Relaxed surfaces of ZnLiN (F-43m)

Miller indices refer to the conventional cell with roughly a = 4.9 Å. A slab's termination, or an adsorbate's site, needn't be the most stable one. Unless it was free, the lattice is the bulk crystal's, which may come from another functional.

A (110) slab (5 Li, 5 N and 5 Zn atoms), relaxed in RPBE:
15
Lattice="3.5209 0 0 0 4.9792 0 0 0 21.1017" pbc="T T F"
Li 0 2.491 6.747
N 1.76 1.205 7.064
Zn 0 0.22 7.237
Zn 1.76 2.424 8.722
N 0 3.703 8.744
Li 1.76 4.871 8.845
Zn 0 0.043 10.551
N 1.76 1.219 10.551
Li 0 2.52 10.551
Li 1.76 4.871 12.256
Zn 1.76 2.424 12.38
N 0 3.703 12.357
Zn 0 0.22 13.865
N 1.76 1.205 14.038
Li 0 2.491 14.355

A (110) slab with O added as an adsorbate (10 Li, 10 N, 1 O and 10 Zn atoms), relaxed in RPBE with the first 18 atoms held:
31
Lattice="3.5209 4.9792 0 -3.5209 4.9792 0 0 0 21.1017" pbc="T T F"
Li 0 2.491 5.497
Li 0 7.47 5.497
N -1.76 6.184 5.814
N 1.76 6.184 5.814
Zn 0 0.22 5.987
Zn 0 5.2 5.987
N 0 3.703 7.494
Zn -1.76 7.403 7.472
Zn 1.76 7.403 7.472
N 0 8.683 7.494
Li -1.76 4.871 7.595
Li 1.76 4.871 7.595
Zn 0 0.043 9.301
Li 0 2.52 9.301
Zn 0 5.022 9.301
N -1.76 6.199 9.301
N 1.76 6.199 9.301
Li 0 7.499 9.301
Li 1.76 4.875 10.902
Li -1.761 4.873 10.985
N 0.008 3.696 11.062
N -0.007 8.678 11.058
Zn -1.76 7.414 11.164
Zn 1.76 7.407 11.242
Zn 0.099 5.05 12.595
Zn 3.421 5.049 12.594
N -1.76 6.005 12.794
N 1.761 6.15 12.897
Li -0.098 2.279 13.64
Li 0.106 7.248 13.658
O -1.758 7.085 13.857

A (110) slab with O added as an adsorbate (10 Li, 10 N, 1 O and 10 Zn atoms), relaxed in RPBE with the first 18 atoms held:
31
Lattice="3.5209 4.9792 0 -3.5209 4.9792 0 0 0 21.1017" pbc="T T F"
Li 0 2.491 5.497
Li 0 7.47 5.497
N -1.76 6.184 5.814
N 1.76 6.184 5.814
Zn 0 0.22 5.987
Zn 0 5.2 5.987
N 0 3.703 7.494
Zn -1.76 7.403 7.472
Zn 1.76 7.403 7.472
N 0 8.683 7.494
Li -1.76 4.871 7.595
Li 1.76 4.871 7.595
Zn 0 0.043 9.301
Li 0 2.52 9.301
Zn 0 5.022 9.301
N -1.76 6.199 9.301
N 1.76 6.199 9.301
Li 0 7.499 9.301
Li 1.788 4.893 10.865
Li -1.792 4.905 11.039
N 0.008 8.672 11.044
N 0.004 3.678 11.05
Zn -1.786 7.422 11.246
Zn 1.767 7.4 11.195
Zn 0.132 5.04 12.519
Zn 3.243 4.773 12.701
N 1.779 6.121 12.805
N -1.414 6.255 12.927
Li -0.05 2.058 13.513
Li 0.283 7.136 13.629
O -2.424 5.604 13.865

A (110) slab with O added as an adsorbate (10 Li, 10 N, 1 O and 10 Zn atoms), relaxed in RPBE with the first 18 atoms held:
31
Lattice="3.5209 4.9792 0 -3.5209 4.9792 0 0 0 21.1017" pbc="T T F"
Li 0 2.491 5.497
Li 0 7.47 5.497
N -1.76 6.184 5.814
N 1.76 6.184 5.814
Zn 0 0.22 5.987
Zn 0 5.2 5.987
N 0 3.703 7.494
Zn -1.76 7.403 7.472
Zn 1.76 7.403 7.472
N 0 8.683 7.494
Li -1.76 4.871 7.595
Li 1.76 4.871 7.595
Zn 0 0.043 9.301
Li 0 2.52 9.301
Zn 0 5.022 9.301
N -1.76 6.199 9.301
N 1.76 6.199 9.301
Li 0 7.499 9.301
N -0.002 3.789 10.898
N -0.003 8.9 11.078
Li -1.509 5.228 11.159
Li 1.504 5.222 11.162
Zn -1.753 2.784 11.389
Zn 1.753 2.788 11.393
Zn -0.001 0.554 12.58
N -1.733 6.38 12.819
N 1.729 6.377 12.818
Zn -0.002 5.492 13.441
Li -1.321 2.796 14.172
Li 1.302 2.797 14.172
O -0.011 3.966 14.519

A (110) slab with O added as an adsorbate (10 Li, 10 N, 1 O and 10 Zn atoms, net moment 0.2 μB), relaxed in RPBE with the first 18 atoms held:
31
Lattice="3.5209 4.9792 0 -3.5209 4.9792 0 0 0 21.1017" pbc="T T F"
Li 0 2.491 5.497
Li 0 7.47 5.497
N -1.76 6.184 5.814
N 1.76 6.184 5.814
Zn 0 0.22 5.987
Zn 0 5.2 5.987
N 0 3.703 7.494
Zn -1.76 7.403 7.472
Zn 1.76 7.403 7.472
N 0 8.683 7.494
Li -1.76 4.871 7.595
Li 1.76 4.871 7.595
Zn 0 0.043 9.301
Li 0 2.52 9.301
Zn 0 5.022 9.301
N -1.76 6.199 9.301
N 1.76 6.199 9.301
Li 0 7.499 9.301
N 0 3.851 10.938
N 0 8.782 10.9
Li -1.906 5.237 11.242
Li 1.904 5.237 11.243
Zn -1.724 2.812 11.308
Zn 1.725 2.811 11.305
Zn -0.001 6.071 12.921
N -1.834 6.528 12.859
N 1.831 6.529 12.862
Zn -0.001 0.665 13.495
Li -2.118 3.075 14.158
Li 2.113 3.076 14.154
O -0.003 9.083 14.552

A (110) slab with CO added as an adsorbate (1 C, 10 Li, 10 N, 1 O and 10 Zn atoms), relaxed in RPBE with the first 18 atoms held:
32
Lattice="3.5209 4.9792 0 -3.5209 4.9792 0 0 0 21.1017" pbc="T T F"
Li 0 2.491 5.497
Li 0 7.47 5.497
N -1.76 6.184 5.814
N 1.76 6.184 5.814
Zn 0 0.22 5.987
Zn 0 5.2 5.987
N 0 3.703 7.494
Zn -1.76 7.403 7.472
Zn 1.76 7.403 7.472
N 0 8.683 7.494
Li -1.76 4.871 7.595
Li 1.76 4.871 7.595
Zn 0 0.043 9.301
Li 0 2.52 9.301
Zn 0 5.022 9.301
N -1.76 6.199 9.301
N 1.76 6.199 9.301
Li 0 7.499 9.301
Li 1.804 4.909 10.901
N 0.008 3.705 11.005
Zn -1.668 2.421 11.106
Zn 1.68 2.453 11.123
Li -1.803 4.865 11.075
N -0.045 8.671 11.11
Zn 0.286 4.847 12.689
N -1.46 6.13 12.791
N 1.709 6.207 12.769
Zn 3.214 5.051 12.894
Li 0.087 7.372 12.852
C -1.991 5.189 13.551
Li -1.043 2.471 14.048
O -1.199 4.321 14.189

A (110) slab with CO added as an adsorbate (1 C, 10 Li, 10 N, 1 O and 10 Zn atoms), relaxed in RPBE with the first 18 atoms held:
32
Lattice="3.5209 4.9792 0 -3.5209 4.9792 0 0 0 21.1017" pbc="T T F"
Li 0 2.491 5.497
Li 0 7.47 5.497
N -1.76 6.184 5.814
N 1.76 6.184 5.814
Zn 0 0.22 5.987
Zn 0 5.2 5.987
N 0 3.703 7.494
Zn -1.76 7.403 7.472
Zn 1.76 7.403 7.472
N 0 8.683 7.494
Li -1.76 4.871 7.595
Li 1.76 4.871 7.595
Zn 0 0.043 9.301
Li 0 2.52 9.301
Zn 0 5.022 9.301
N -1.76 6.199 9.301
N 1.76 6.199 9.301
Li 0 7.499 9.301
Li 1.741 4.937 10.906
N 0.006 8.642 10.994
N 0.02 3.71 11.091
Li -1.7 4.893 11.054
Zn -1.74 7.473 11.118
Zn 1.676 7.384 11.185
Zn 3.408 4.877 12.569
Zn 0.277 4.866 12.789
N 1.878 6.092 12.788
N -2.063 6.177 12.754
Li -0.122 2.356 13.06
C -1.134 6.005 13.708
Li 0.967 6.696 14.415
O -0.887 6.82 14.664

A (110) slab with CO added as an adsorbate (1 C, 10 Li, 10 N, 1 O and 10 Zn atoms), relaxed in RPBE with the first 18 atoms held:
32
Lattice="3.5209 4.9792 0 -3.5209 4.9792 0 0 0 21.1017" pbc="T T F"
Li 0 2.491 5.497
Li 0 7.47 5.497
N -1.76 6.184 5.814
N 1.76 6.184 5.814
Zn 0 0.22 5.987
Zn 0 5.2 5.987
N 0 3.703 7.494
Zn -1.76 7.403 7.472
Zn 1.76 7.403 7.472
N 0 8.683 7.494
Li -1.76 4.871 7.595
Li 1.76 4.871 7.595
Zn 0 0.043 9.301
Li 0 2.52 9.301
Zn 0 5.022 9.301
N -1.76 6.199 9.301
N 1.76 6.199 9.301
Li 0 7.499 9.301
Li 1.828 4.998 10.941
Zn 1.788 2.554 10.994
N 0.017 8.672 10.993
N -0.01 3.689 11.061
Li -1.834 4.934 11.157
Zn 1.689 7.416 11.166
Zn 0.178 5 12.687
N 1.906 6.027 12.769
Li 0.01 2.168 12.874
Zn 3.162 4.5 12.868
N -1.599 6.03 12.967
C -1.588 7.236 13.53
O -0.519 7.784 14.13
Li 1.1 6.902 14.245

A (110) slab (10 Li, 10 N and 10 Zn atoms), relaxed in RPBE with the first 18 atoms held:
30
Lattice="3.5209 4.9792 0 -3.5209 4.9792 0 0 0 21.1017" pbc="T T F"
Li 0 2.491 5.497
Li 0 7.47 5.497
N -1.76 6.184 5.814
N 1.76 6.184 5.814
Zn 0 0.22 5.987
Zn 0 5.2 5.987
N 0 3.703 7.494
Zn -1.76 7.403 7.472
Zn 1.76 7.403 7.472
N 0 8.683 7.494
Li -1.76 4.871 7.595
Li 1.76 4.871 7.595
Zn 0 0.043 9.301
Li 0 2.52 9.301
Zn 0 5.022 9.301
N -1.76 6.199 9.301
N 1.76 6.199 9.301
Li 0 7.499 9.301
Li -1.76 4.868 11.007
Li 1.76 4.868 11.007
N 0.001 3.703 11.107
Zn -1.761 7.401 11.132
Zn 1.76 7.401 11.131
N 0 8.683 11.108
Zn 0 0.221 12.613
Zn 0 5.201 12.614
N -1.761 6.184 12.79
N 1.76 6.183 12.789
Li 0 2.492 13.108
Li -0.001 7.47 13.106
